Relaxed structures: Fd-3m Y2Ti2O7(110) on F-43m InP(110)

1 cell of Y2Ti2O7(110) on 3 of InP(110), with [1-10] along [1-1-2]; the film is strained by +1.1% and +1.1% in the plane and −0.7% along its normal. The learned potential PET-MAD placed the film on the substrate, for up to three pairs of terminations. DFT then relaxed up to 6 Å on each side of the interface, with the rest of the substrate held and the rest of the film rigid, and the same atoms of each slab alone.

The interface (33 In, 84 O, 33 P, 24 Ti and 24 Y atoms), relaxed in r2SCAN+rVV10:
198
Lattice="4.162 5.886 0 -8.3241 5.886 0 0 0 57.6" pbc="T T F"
P -2.083 4.235 6.64
P 2.079 4.235 6.64
P -2.083 10.121 6.64
In -4.165 5.468 7.301
In -0.003 5.468 7.301
In -4.165 11.354 7.301
In -2.078 2.93 8.86
In -6.24 8.816 8.86
In -2.078 8.816 8.86
P 0.002 1.466 8.96
P -4.16 7.352 8.96
P 0.002 7.352 8.96
P -2.08 4.383 10.994
P 2.082 4.383 10.994
P -2.08 10.269 10.994
In -4.16 5.865 11.054
In 0.002 5.865 11.054
In -4.16 11.752 11.054
P 0 1.472 13.1
In -2.081 2.943 13.1
In 2.081 2.943 13.1
P -4.162 7.357 13.1
P 0 7.357 13.1
In -2.081 8.829 13.1
In 0 0 15.181
P -6.243 4.414 15.181
P -2.081 4.415 15.181
P 2.081 4.415 15.181
In -4.162 5.886 15.181
In 0 5.886 15.181
P 0 1.472 17.262
In -2.081 2.943 17.262
In 2.081 2.943 17.262
P -4.162 7.357 17.262
P 0 7.357 17.262
In -2.081 8.829 17.262
In 0 0 19.343
P -6.243 4.414 19.343
P -2.081 4.415 19.343
P 2.081 4.415 19.343
In -4.162 5.886 19.343
In 0 5.886 19.343
P 0 1.472 21.424
In -2.081 2.943 21.424
In 2.081 2.943 21.424
P -4.162 7.357 21.424
P 0 7.357 21.424
In -2.081 8.829 21.424
P -6.213 4.399 23.536
P -2.095 4.41 23.489
P 2.079 4.434 23.509
In -8.282 5.861 23.482
In -0.027 5.88 23.477
In -4.163 5.932 23.558
In -6.172 8.679 25.447
P -0.031 7.438 25.511
P -0.016 1.447 25.596
In -2.097 2.978 25.591
P -4.097 7.314 25.688
In -2.116 8.958 25.759
In -0.276 5.672 27.229
In -3.854 11.482 27.419
P 2.048 4.413 27.591
P -2.261 4.333 27.685
P -1.922 10.113 28.022
In -4.197 6.234 28.194
O 1.899 3.641 29.057
O -0.331 0.72 29.256
Y -0.497 3.056 29.485
Ti 1.941 6.036 29.603
O 0.044 5.557 29.77
O -2.537 1.918 29.865
O -1.759 4.073 31.1
O 0.713 2.349 31.235
O 2.477 5.394 31.212
Y -7.536 5.938 31.236
O -5.301 6.51 31.2
Y -5.43 8.809 31.172
Ti -1.088 5.899 31.314
O -0.728 7.773 31.263
O -3.489 9.688 31.284
Ti -3.26 2.87 31.407
O -4.221 4.022 32.548
O -2.547 6.404 32.472
O -0.042 5.392 32.704
Y -2.223 8.786 32.706
O -2.429 2.021 32.752
Ti -4.491 6.01 32.769
Y -0.127 2.933 33.092
Ti 1.949 5.831 33.103
O -0.413 0.485 33.277
O 2.06 3.978 33.314
O -6.265 5.442 33.347
O -4.567 7.854 33.312
O 1.184 1.977 34.749
O -3.704 5.457 34.736
O 1.201 6.362 34.731
O -1.283 8.143 34.689
Y -3.396 3.091 34.789
O -1.296 3.745 34.779
Ti -7.454 5.881 34.765
Y -1.361 5.938 34.784
Ti -5.363 8.842 34.776
O -3.787 9.906 34.812
O -0.406 0.498 36.192
O 2.057 3.977 36.191
O -6.264 5.442 36.191
O -4.567 7.852 36.194
Y -0.213 2.97 36.51
Ti -4.377 5.915 36.512
Ti 1.868 5.914 36.51
Y -2.295 8.856 36.512
O -2.483 1.966 36.829
O -4.186 3.977 36.831
O -0.022 5.443 36.83
O -2.489 6.384 36.833
O 0.837 2.226 38.281
Ti -3.334 2.971 38.28
O -1.635 3.974 38.282
O 2.524 5.447 38.281
Y -7.499 5.913 38.281
Ti -1.253 5.913 38.28
O -5.035 6.381 38.28
O -0.87 7.851 38.279
Y -5.418 8.857 38.281
O -3.346 9.601 38.28
O -2.486 1.966 39.733
O -4.186 3.977 39.73
O -0.021 5.442 39.73
O -2.487 6.384 39.731
Ti -4.375 5.914 40.049
Y -2.294 8.856 40.049
Y -0.214 2.97 40.05
Ti 1.866 5.915 40.051
O -0.408 0.498 40.371
O 2.057 3.977 40.37
O -6.265 5.443 40.369
O -4.564 7.853 40.368
O 1.21 1.965 41.818
Y -3.337 2.971 41.82
O -1.265 3.715 41.819
O -3.719 5.447 41.819
Ti -7.496 5.913 41.819
Y -1.256 5.913 41.82
O 1.207 6.381 41.819
O -1.243 8.112 41.82
Ti -5.415 8.857 41.819
O -3.716 9.86 41.82
O -0.406 0.498 43.27
O 2.057 3.977 43.268
O -6.264 5.442 43.269
O -4.567 7.852 43.272
Y -0.213 2.97 43.588
Ti -4.377 5.915 43.59
Ti 1.868 5.914 43.587
Y -2.295 8.856 43.589
O -2.483 1.966 43.907
O -4.186 3.977 43.909
O -0.022 5.443 43.908
O -2.489 6.384 43.91
Ti -3.261 2.94 45.339
O -1.697 4.021 45.299
Ti -1.194 5.87 45.34
O -0.895 7.865 45.329
O -3.395 9.634 45.317
O 0.773 2.273 45.442
O 2.526 5.454 45.379
Y -7.646 5.949 45.356
O -5.08 6.407 45.365
Y -5.505 9.002 45.364
O -2.531 1.971 46.803
O -4.206 3.999 46.768
O -0.044 5.483 46.804
O -2.514 6.39 46.767
Y -2.199 8.787 46.927
Ti -4.315 5.871 46.951
O -6.312 5.369 47.398
Ti 1.754 5.994 47.447
O -4.503 7.92 47.396
Y -0.13 2.916 47.453
O 1.991 4.046 47.645
O -0.497 0.542 47.656
O -3.754 5.473 48.8
Ti -7.302 5.886 48.831
Ti -5.316 8.68 48.832
O 1.319 1.893 48.917
Y -3.411 3.043 48.884
O -1.402 3.808 48.913
Y -1.35 5.958 48.89
O -1.451 8.256 48.86
O 0.936 6.572 48.99
O -3.973 10.047 49.154
O -6.271 5.497 50.333
O -4.604 7.838 50.331
Ti -4.196 5.788 50.512
Y -2.487 9.01 50.526
O -4.298 3.943 50.852
O -2.493 6.482 50.858

The strained slab of Fd-3m Y2Ti2O7(110) alone (84 O, 24 Ti and 24 Y atoms), relaxed in r2SCAN+rVV10:
132
Lattice="4.162 5.886 0 -8.3241 5.886 0 0 0 35.84" pbc="T T F"
O -0.389 0.673 7.121
O 1.979 4.033 7.123
Y -0.402 3.214 7.444
Ti 2.076 5.868 7.455
O -2.493 2.038 7.661
O -0.002 5.569 7.66
O -1.866 4.241 8.83
O -5.29 6.66 8.988
O 0.656 2.455 9.107
Y -7.571 6.045 9.086
O -0.744 7.863 9.08
Y -5.471 9.014 9.088
O -3.46 9.78 9.068
Ti -3.218 2.879 9.151
O 2.516 5.555 9.174
Ti -1.035 5.972 9.152
O -4.229 4.125 10.342
O -2.545 6.508 10.341
Ti -4.468 6.08 10.534
Y -2.198 8.893 10.539
O -2.395 2.115 10.58
O -0.04 5.448 10.58
Y -0.096 2.986 11.039
Ti 1.953 5.952 11.012
O -0.403 0.585 11.201
O 2.065 4.077 11.201
O -6.261 5.561 11.168
O -4.58 7.941 11.168
O -1.279 8.239 12.535
O 1.215 2.06 12.637
Y -3.398 3.197 12.61
O -3.697 5.535 12.594
Ti -7.418 5.946 12.632
Y -1.394 6.032 12.609
O 1.199 6.486 12.606
Ti -5.329 8.903 12.632
O -1.288 3.831 12.654
O -3.751 9.986 12.669
O -0.38 0.58 14.062
O 2.082 4.059 14.06
O -6.239 5.524 14.061
O -4.541 7.934 14.064
Y -0.187 3.052 14.38
Ti -4.352 5.996 14.382
Ti 1.893 5.996 14.379
Y -2.269 8.938 14.381
O -2.458 2.048 14.699
O -4.161 4.059 14.701
O 0.004 5.525 14.7
O -2.463 6.465 14.702
Ti -3.309 3.053 16.15
Ti -1.227 5.995 16.15
O -5.01 6.463 16.15
O -0.845 7.933 16.148
O -3.321 9.683 16.15
O 0.863 2.308 16.15
O -1.609 4.056 16.151
O 2.549 5.529 16.15
Y -7.473 5.995 16.15
Y -5.392 8.939 16.15
O -2.46 2.048 17.603
O -4.161 4.059 17.599
O 0.004 5.524 17.6
O -2.461 6.466 17.601
Y -0.188 3.051 17.92
Ti -4.35 5.996 17.918
Ti 1.891 5.996 17.921
Y -2.268 8.938 17.919
O -0.382 0.58 18.241
O 2.082 4.059 18.24
O -6.239 5.525 18.238
O -4.539 7.934 18.238
O 1.236 2.047 19.687
Y -3.311 3.053 19.689
O -1.24 3.797 19.689
O -3.693 5.529 19.689
Ti -7.47 5.995 19.689
Y -1.23 5.995 19.689
O 1.233 6.463 19.689
O -1.218 8.194 19.689
Ti -5.39 8.938 19.689
O -3.69 9.942 19.69
O -0.38 0.58 21.14
O 2.082 4.059 21.138
O -6.239 5.524 21.139
O -4.541 7.934 21.141
Y -0.187 3.052 21.457
Ti -4.352 5.996 21.459
Ti 1.893 5.996 21.457
Y -2.269 8.938 21.459
O -2.458 2.048 21.777
O -4.161 4.059 21.779
O 0.004 5.525 21.777
O -2.463 6.465 21.78
Ti -3.235 3.022 23.209
O -1.672 4.103 23.169
O 2.552 5.536 23.249
Y -7.621 6.031 23.226
Ti -1.168 5.952 23.209
O -5.054 6.488 23.235
O -0.87 7.947 23.199
Y -5.479 9.084 23.234
O -3.369 9.716 23.187
O 0.799 2.354 23.312
O -4.18 4.081 24.637
O -2.489 6.471 24.636
O -2.506 2.053 24.673
O -0.018 5.565 24.673
Ti -4.29 5.953 24.82
Y -2.173 8.868 24.796
Y -0.105 2.998 25.323
O -6.286 5.45 25.268
Ti 1.78 6.076 25.317
O -4.477 8.001 25.266
O -0.471 0.623 25.526
O 2.017 4.128 25.514
O -3.728 5.555 26.67
Ti -7.276 5.968 26.7
O -1.425 8.338 26.73
Ti -5.29 8.762 26.702
O 1.345 1.975 26.787
Y -3.385 3.125 26.754
O -1.376 3.89 26.782
Y -1.325 6.04 26.759
O 0.961 6.653 26.86
O -3.948 10.129 27.023
O -6.245 5.578 28.202
O -4.579 7.919 28.2
Ti -4.171 5.87 28.382
Y -2.461 9.092 28.395
O -4.273 4.025 28.721
O -2.468 6.564 28.727
